Relaxed surfaces of AlFe5Co2 (Pmma)

Miller indices refer to the conventional cell with roughly a = 4.0 Å, b = 4.0 Å, c = 11.5 Å. A slab's termination, or an adsorbate's site, needn't be the most stable one. Unless it was free, the lattice is the bulk crystal's, which may come from another functional.

A (001) slab with H added as an adsorbate (8 Al, 16 Co, 40 Fe and 1 H atoms, net moment 139.4 μB), relaxed in r2SCAN with the first 32 atoms held:
65
Lattice="0 8.0393 0 -7.986 -4.0197 0 0 0 24.2786" pbc="T T F"
Al -3.993 1.005 5.802
Al 0 1.005 5.802
Al -3.993 5.025 5.802
Al 0 5.025 5.802
Fe -5.989 -1.005 5.921
Fe -1.996 -1.005 5.921
Fe -5.989 3.015 5.921
Fe -1.996 3.015 5.921
Fe -5.989 -3.015 7.319
Fe -3.993 -1.005 7.32
Fe -5.989 1.005 7.319
Fe -1.996 1.005 7.319
Fe -3.993 3.015 7.32
Fe 0 3.015 7.32
Fe -1.996 5.025 7.319
Fe 0 7.034 7.32
Co -3.993 1.005 8.723
Co 0 1.005 8.723
Co -3.993 5.025 8.723
Co 0 5.025 8.723
Co -5.989 -1.005 8.758
Co -1.996 -1.005 8.758
Co -5.989 3.015 8.758
Co -1.996 3.015 8.758
Fe -5.989 -3.015 10.135
Fe -3.993 -1.005 10.149
Fe -5.989 1.005 10.135
Fe -1.996 1.005 10.135
Fe -3.993 3.015 10.149
Fe 0 3.015 10.149
Fe -1.996 5.025 10.135
Fe 0 7.034 10.149
Fe -7.983 -3.019 11.627
Fe -5.99 -1.008 11.633
Fe -3.993 1.01 11.619
Fe -5.994 3.008 11.644
Fe -2 3.02 11.643
Fe -3.99 5.027 11.63
Fe -0.002 5.026 11.629
Fe -1.994 7.035 11.646
Co -3.992 -1.003 13.044
Co -5.987 0.997 13.027
Co -1.992 1.005 13.009
Co -0.005 3.017 13.041
Co -5.985 5.008 13.013
Co -1.996 5.037 13.031
Co -3.995 3.031 13.052
Co -0.005 7.025 13.065
Fe -5.996 -1.025 14.412
Fe -3.975 1.014 14.408
Fe -0.002 0.999 14.438
Fe -1.994 3.03 14.448
Fe -2.028 -0.993 14.499
Fe -7.975 0.999 14.471
Fe -5.987 2.99 14.47
Fe -4.002 5.059 14.489
Fe -1.969 1.053 15.838
Fe -6.031 5.002 15.837
Fe -5.914 0.923 15.927
Fe -1.996 5.014 15.869
Al -7.979 -1.012 15.961
Al -4.071 -0.921 16.037
Al -7.983 3.007 15.973
Al -3.987 3.014 15.957
H -5.009 0.035 17.199

A (001) slab with H added as an adsorbate (8 Al, 16 Co, 40 Fe and 1 H atoms, net moment 139.2 μB), relaxed in r2SCAN with the first 32 atoms held:
65
Lattice="0 8.0393 0 -7.986 -4.0197 0 0 0 24.2786" pbc="T T F"
Al -3.993 1.005 5.802
Al 0 1.005 5.802
Al -3.993 5.025 5.802
Al 0 5.025 5.802
Fe -5.989 -1.005 5.921
Fe -1.996 -1.005 5.921
Fe -5.989 3.015 5.921
Fe -1.996 3.015 5.921
Fe -5.989 -3.015 7.319
Fe -3.993 -1.005 7.32
Fe -5.989 1.005 7.319
Fe -1.996 1.005 7.319
Fe -3.993 3.015 7.32
Fe 0 3.015 7.32
Fe -1.996 5.025 7.319
Fe 0 7.034 7.32
Co -3.993 1.005 8.723
Co 0 1.005 8.723
Co -3.993 5.025 8.723
Co 0 5.025 8.723
Co -5.989 -1.005 8.758
Co -1.996 -1.005 8.758
Co -5.989 3.015 8.758
Co -1.996 3.015 8.758
Fe -5.989 -3.015 10.135
Fe -3.993 -1.005 10.149
Fe -5.989 1.005 10.135
Fe -1.996 1.005 10.135
Fe -3.993 3.015 10.149
Fe 0 3.015 10.149
Fe -1.996 5.025 10.135
Fe 0 7.034 10.149
Fe -5.99 -1.007 11.639
Fe -1.996 -1.004 11.641
Fe -3.989 1.005 11.627
Fe 0 1.005 11.627
Fe -5.99 3.017 11.639
Fe -1.996 3.014 11.641
Fe -3.997 5.025 11.626
Fe 0 5.025 11.624
Co -5.995 -3.015 13.021
Co -5.985 1.005 13.01
Co -1.993 1.005 13.021
Co -2.004 5.025 13.016
Co -3.992 -1.006 13.051
Co -3.992 3.016 13.051
Co -0.001 3.009 13.057
Co -0.001 7.041 13.057
Fe -5.984 -0.998 14.448
Fe -5.985 3.008 14.448
Fe 0 5.025 14.421
Fe -3.988 1.005 14.457
Fe -0.002 1.005 14.479
Fe -2 3.018 14.46
Fe -4.003 5.025 14.459
Fe -2 7.032 14.46
Fe -5.994 1.005 15.844
Fe -1.994 5.025 15.846
Fe -6.008 -3.014 15.874
Fe -2.014 1.005 15.86
Al -3.999 -1.008 15.983
Al -7.982 -0.929 15.978
Al -7.982 2.939 15.978
Al -3.999 3.018 15.983
H -7.829 -3.013 16.265

A (001) slab with N added as an adsorbate (8 Al, 16 Co, 40 Fe and 1 N atoms, net moment 140 μB), relaxed in r2SCAN with the first 32 atoms held:
65
Lattice="0 8.0393 0 -7.986 -4.0197 0 0 0 24.2786" pbc="T T F"
Al -3.993 1.005 5.802
Al 0 1.005 5.802
Al -3.993 5.025 5.802
Al 0 5.025 5.802
Fe -5.989 -1.005 5.921
Fe -1.996 -1.005 5.921
Fe -5.989 3.015 5.921
Fe -1.996 3.015 5.921
Fe -5.989 -3.015 7.319
Fe -3.993 -1.005 7.32
Fe -5.989 1.005 7.319
Fe -1.996 1.005 7.319
Fe -3.993 3.015 7.32
Fe 0 3.015 7.32
Fe -1.996 5.025 7.319
Fe 0 7.034 7.32
Co -3.993 1.005 8.723
Co 0 1.005 8.723
Co -3.993 5.025 8.723
Co 0 5.025 8.723
Co -5.989 -1.005 8.758
Co -1.996 -1.005 8.758
Co -5.989 3.015 8.758
Co -1.996 3.015 8.758
Fe -5.989 -3.015 10.135
Fe -3.993 -1.005 10.149
Fe -5.989 1.005 10.135
Fe -1.996 1.005 10.135
Fe -3.993 3.015 10.149
Fe 0 3.015 10.149
Fe -1.996 5.025 10.135
Fe 0 7.034 10.149
Fe -5.986 -1.004 11.644
Fe -2 -1.006 11.644
Fe -4.001 1.005 11.627
Fe 0 1.005 11.62
Fe -5.986 3.013 11.644
Fe -2 3.016 11.644
Fe -3.985 5.025 11.627
Fe 0 5.025 11.63
Co -5.991 1.005 13.028
Co -2.009 1.005 13.013
Co 0 3.032 13.046
Co -5.977 5.025 13.013
Co -1.995 5.025 13.028
Co 0 7.017 13.046
Co -3.993 -1.005 13.061
Co -3.993 3.015 13.061
Fe 0 1.005 14.341
Fe -6.001 -0.99 14.468
Fe -3.98 1.005 14.461
Fe -6.001 3 14.468
Fe -1.985 3.03 14.468
Fe -4.006 5.025 14.461
Fe 0 5.025 14.534
Fe -1.985 7.02 14.468
Fe -6.062 -3.015 15.885
Fe -5.964 1.005 15.876
Fe -1.924 1.005 15.885
Fe -2.022 5.025 15.876
Al -3.993 -1.005 15.961
Al -3.993 3.015 15.961
Al 0 2.903 16.063
Al 0 7.146 16.063
N 0 1.005 16.493

A (001) slab (8 Al, 16 Co and 40 Fe atoms, net moment 139.4 μB), relaxed in r2SCAN with the first 32 atoms held:
64
Lattice="0 8.0393 0 -7.986 -4.0197 0 0 0 24.2786" pbc="T T F"
Al -3.993 1.005 5.802
Al 0 1.005 5.802
Al -3.993 5.025 5.802
Al 0 5.025 5.802
Fe -5.989 -1.005 5.921
Fe -1.996 -1.005 5.921
Fe -5.989 3.015 5.921
Fe -1.996 3.015 5.921
Fe -5.989 -3.015 7.319
Fe -3.993 -1.005 7.32
Fe -5.989 1.005 7.319
Fe -1.996 1.005 7.319
Fe -3.993 3.015 7.32
Fe 0 3.015 7.32
Fe -1.996 5.025 7.319
Fe 0 7.034 7.32
Co -3.993 1.005 8.723
Co 0 1.005 8.723
Co -3.993 5.025 8.723
Co 0 5.025 8.723
Co -5.989 -1.005 8.758
Co -1.996 -1.005 8.758
Co -5.989 3.015 8.758
Co -1.996 3.015 8.758
Fe -5.989 -3.015 10.135
Fe -3.993 -1.005 10.149
Fe -5.989 1.005 10.135
Fe -1.996 1.005 10.135
Fe -3.993 3.015 10.149
Fe 0 3.015 10.149
Fe -1.996 5.025 10.135
Fe 0 7.034 10.149
Fe -5.989 -1.005 11.642
Fe -1.997 -1.005 11.642
Fe -3.993 1.005 11.626
Fe 0 1.005 11.627
Fe -5.989 3.015 11.642
Fe -1.997 3.015 11.642
Fe -3.993 5.025 11.626
Fe 0 5.025 11.627
Co -5.988 -3.015 13.018
Co -5.989 1.005 13.018
Co -1.998 1.005 13.018
Co -1.997 5.025 13.018
Co -3.993 -1.005 13.052
Co -3.993 3.015 13.052
Co 0 3.015 13.052
Co 0 7.034 13.052
Fe -5.99 -1.005 14.459
Fe -1.997 -1.005 14.458
Fe -3.993 1.005 14.455
Fe 0 1.005 14.451
Fe -5.989 3.015 14.458
Fe -1.996 3.015 14.459
Fe -3.993 5.025 14.455
Fe 0 5.025 14.454
Fe -5.991 -3.015 15.852
Fe -5.989 1.005 15.852
Fe -1.995 1.005 15.852
Fe -1.997 5.025 15.852
Al -3.993 -1.005 15.975
Al -3.993 3.015 15.975
Al 0 3.016 15.974
Al 0 7.033 15.974
